Relaxed structures from a DFT study of an O vacancy near the interface of HfO2/SiO2 on Si(001)

They can include metastable forms and reference structures, such as a clean host or a free molecule. Learned potentials proposed many of the starting structures, and made any amorphous part.

A reaction's end (H5Hf33O129Si122, charge +1), relaxed in HSE06:
289
Lattice="10.8885 0 0 0 10.8885 0 1.0762 -0.3654 37.9438" pbc="T T T"
O 2.866 2.722 0.14
O 8.333 8.108 0.201
Si 4.04 3.848 0.3
Si 9.468 9.268 0.277
Si 1.605 1.73 0.425
Si 2.013 7.06 0.393
Si 4.113 9.391 0.433
Si 7.211 6.975 0.507
Si 7.517 1.799 0.583
Si 9.183 3.573 0.624
Si 2.836 0.053 1.625
Si 0.25 8.152 1.555
Si 8.488 0.016 1.722
Si 5.68 2.778 1.665
Si 3.035 5.461 1.724
Si 8.315 5.386 1.806
Si 5.643 8.195 1.752
Si 0.112 2.762 1.857
Si 4.279 1.377 2.986
Si 9.794 6.793 3.003
Si 1.539 9.533 3.008
Si 1.57 4.156 3.074
Si 4.354 6.799 3.132
Si 7.043 9.57 3.055
Si 9.795 1.29 3.195
Si 6.935 4.103 3.164
Si 5.639 0.025 4.388
Si 2.937 2.739 4.38
Si 8.361 2.704 4.438
Si 0.224 5.488 4.442
Si 2.924 8.187 4.386
Si 8.414 8.165 4.373
Si 5.654 5.465 4.539
Si 0.266 10.836 4.499
Si 1.617 1.371 5.79
Si 6.993 1.361 5.781
Si 4.261 4.079 5.805
Si 9.744 4.088 5.774
Si 1.58 6.843 5.782
Si 7.069 6.834 5.806
Si 4.296 9.539 5.764
Si 9.746 9.495 5.798
Si 8.373 -0.005 7.113
Si 0.225 2.726 7.131
Si 5.649 2.727 7.136
Si 2.921 5.471 7.134
Si 5.673 8.189 7.137
Si 2.963 0.015 7.158
Si 8.405 5.446 7.161
Si 0.218 8.156 7.161
Si 4.328 1.376 8.52
Si 9.729 1.358 8.474
Si 1.574 4.112 8.489
Si 7.011 4.079 8.494
Si 4.307 6.807 8.491
Si 9.758 6.803 8.533
Si 1.584 9.525 8.496
Si 7.041 9.544 8.502
Si 11.069 -0.026 9.824
Si 8.358 2.703 9.848
Si 2.969 2.781 9.831
Si 5.708 0.022 9.865
Si 5.662 5.442 9.856
Si 11.112 5.44 9.88
Si 2.965 8.18 9.854
Si 8.382 8.173 9.872
Si 1.577 1.374 11.064
Si 9.696 4.081 11.188
Si 1.599 6.819 11.212
Si 7.004 6.812 11.216
Si 4.37 9.535 11.196
Si 7.041 1.354 11.285
Si 4.332 4.1 11.265
Si 9.721 9.532 11.262
Si 2.983 0.086 12.398
Si 11.072 2.648 12.418
Si 2.982 5.512 12.593
Si 8.356 5.46 12.569
Si 5.7 8.179 12.623
Si 11.124 8.17 12.574
Si 8.345 -0.046 12.691
Si 5.691 2.725 12.652
Si 1.54 4.037 13.687
Si 1.688 9.601 13.739
Si 4.294 1.311 13.929
Si 9.804 1.315 13.919
Si 9.749 6.811 13.931
Si 7.034 4.115 14.019
Si 4.275 6.913 14.033
Si 7.022 9.472 14.152
Si 2.627 2.518 15.048
Si 10.954 5.17 15.058
Si 0.582 0.179 15.154
Si 8.752 2.963 15.175
Si 3.304 8.765 15.202
Si 5.112 10.393 15.225
Si 5.875 5.764 15.295
Si 8.258 7.836 15.466
O 1.58 1.39 15.601
O 9.862 4.076 15.673
O 7.075 6.76 15.774
H 0.853 5.78 16.152
O 3.02 3.357 16.39
O 8.216 2.192 16.52
H 5.382 -0.073 16.631
O 11.236 10.247 16.566
O 5.129 5.399 16.704
O 2.523 8.642 16.68
O 8.929 8.075 16.968
Si 1.32 9.351 17.518
Si 2.591 3.387 17.94
O 6.483 3.539 17.883
Si 7.872 2.72 17.999
O 10.073 5.907 18.012
Si 5.318 4.633 18.094
O 1.076 3.974 18.15
Si 9.828 7.496 18.191
O 11.257 8.247 18.225
O 2.695 1.896 18.536
O 9.213 3.487 18.546
O 3.836 4.201 18.619
Si 10.506 4.495 18.682
O 2.005 10.242 18.696
O 7.452 1.513 18.97
O 5.947 5.542 19.288
Si 2.067 0.766 19.473
O 9.082 7.702 19.656
O 11.428 1.262 19.785
O 6.631 10.068 19.951
Si 7.518 0.523 20.22
O 10.682 4.752 20.271
O 9.111 0.195 20.385
Si 6.279 5.194 20.823
O 2.879 0.659 20.868
Si 10.365 1.015 20.937
O 7.73 4.627 21.242
Si 9.205 7.961 21.243
Hf 5.934 8.79 21.255
O 5.165 4.153 21.418
O 6.201 6.662 21.514
O 7.089 1.179 21.63
O 3.156 5.803 21.669
O 10.261 9.017 21.687
O 9.917 2.384 21.766
Hf 9.653 4.425 21.842
O 4.067 8.284 21.87
O 7.792 8.46 21.977
O 2.704 3.221 22.205
Si 3.788 4.409 22.185
O 9.391 6.579 22.163
O 1.469 7.729 22.186
O 11.088 0.359 22.25
Si 2.945 7.238 22.37
O 5.428 10.235 22.563
Hf 3.001 1.095 22.778
Hf 11.543 9.31 23.137
Hf 7.493 6.62 23.269
O 2.556 10.016 23.271
Hf 6.502 0.871 23.491
O 4.784 1.931 23.524
Hf 10.357 1.595 23.792
O 1.478 1.897 23.83
O 3.765 4.641 23.84
O 6.364 5.024 23.81
O 8.358 2.063 23.982
O 8.778 4.897 23.958
O 3.291 7.259 24.036
O 5.822 7.623 24.04
Hf 4.408 9.218 24.105
Hf 1.804 3.895 24.181
Hf 10.324 6.185 24.605
O 10.563 -0.185 24.673
O 8.604 7.491 24.74
O 11.383 7.964 24.681
O 6.164 10.19 24.892
Hf 7.383 3.644 24.994
Hf 4.979 5.957 25
O 3.657 0.353 25.084
O 1.29 5.576 25.237
O 10.881 3.121 25.4
O 6.489 1.719 25.475
Hf 4.456 2.199 25.709
H 10.168 3.696 25.707
O 2.616 3.054 25.906
O 5.5 4.03 25.94
Hf 2.095 7.351 25.996
O 3.674 8.774 26.015
O 6.643 6.28 26.318
O 3.65 6.022 26.489
O 9.777 6.017 26.499
O 8.581 9.796 26.49
Hf 6.801 -0.228 26.741
Hf 10.505 10.446 26.749
O 1.447 0.757 26.833
Hf 8.256 7.601 26.752
O 7.967 3.774 26.865
O 1.264 9.139 26.875
Hf 3.01 10.46 26.927
O 9.931 1.451 27.106
O 4.645 0.942 27.349
Hf 0.981 2.65 27.336
O 6.492 8.844 27.546
Hf 6.489 4.939 27.897
O 1.867 6.889 28.041
O 9.952 7.94 27.965
O 7.228 1.182 28.147
O 10.379 3.932 28.156
Hf 8.839 2.519 28.381
O 2.263 3.8 28.37
O 4.895 3.717 28.491
Hf 3.359 5.51 28.511
O 8.027 6.186 28.498
Hf 9.963 5.891 28.703
O 5.199 6.432 28.816
O 10.607 10.34 28.844
O 2.754 9.721 28.887
Hf 11.687 8.538 28.971
Hf 5.582 1.916 29.212
O 0.96 1.877 29.348
O 7.289 3.5 29.404
Hf 5.762 8.369 29.397
O 5.395 10.502 29.626
O 3.732 1.529 29.916
O 11.024 6.965 30.087
O 9.28 1.888 30.24
Hf 2.382 3.004 30.266
O 2.893 5.136 30.392
O 7.37 8.222 30.375
Hf 3.606 10.384 30.534
Hf 10.881 0.487 30.583
O 9.551 4.66 30.735
O 4.416 8.509 30.898
O 11.763 9.38 30.877
O 5.851 2.524 31.243
Hf 7.929 3.279 31.41
O 1.93 0.876 31.599
O 1.062 3.702 31.677
Si 7.705 8.422 31.945
Si 10.581 4.518 31.965
O 3.521 3.42 32.079
O 7.062 4.948 32.09
O 9.164 7.862 32.195
Hf 11.15 7.89 32.161
O 9.867 0.105 32.257
O 2.4 7.244 32.267
O 7.458 9.97 32.31
Si 4.837 2.615 32.526
Hf 2.522 5.225 32.493
O 7.821 1.723 32.602
O 11.245 5.838 32.599
O 3.196 9.863 32.684
O 6.5 7.609 32.762
Si 8.402 0.264 32.923
O 4.242 1.133 32.855
Si 2.73 0.497 32.994
O 4.725 5.977 32.96
Hf 4.056 7.982 32.987
O 9.764 3.621 33.072
Si 6.375 5.961 33.113
O 5.439 3.312 33.861
O 11.168 8.733 33.939
O 1.915 0.8 34.31
O 2.434 5.241 34.436
O 8.257 0.088 34.539
O 7.185 5.859 34.517
Si 9.984 3.452 34.743
O 3.413 7.648 34.825
O 11.509 2.896 35.075
O 8.789 2.516 35.24
O 9.254 7.473 35.247
O 3.486 2.538 35.322
O 9.627 4.923 35.287
Si 5.112 2.793 35.396
Si 10.741 8.157 35.382
O 6.202 1.571 35.519
Si 1.954 1.963 35.458
Si 8.48 6.072 35.494
Si 2.44 6.488 35.467
Si 7.815 1.254 35.571
O 11.822 7.011 35.726
O 5.438 3.795 36.633
O 10.796 9.232 36.619
O 1.872 1.267 36.911
O 2.864 5.919 36.919
O 7.862 6.005 36.986
O 8.167 0.805 37.064
H 10.723 3.618 37.226
H 5.835 9.595 37.163
O 4.106 7.895 37.899
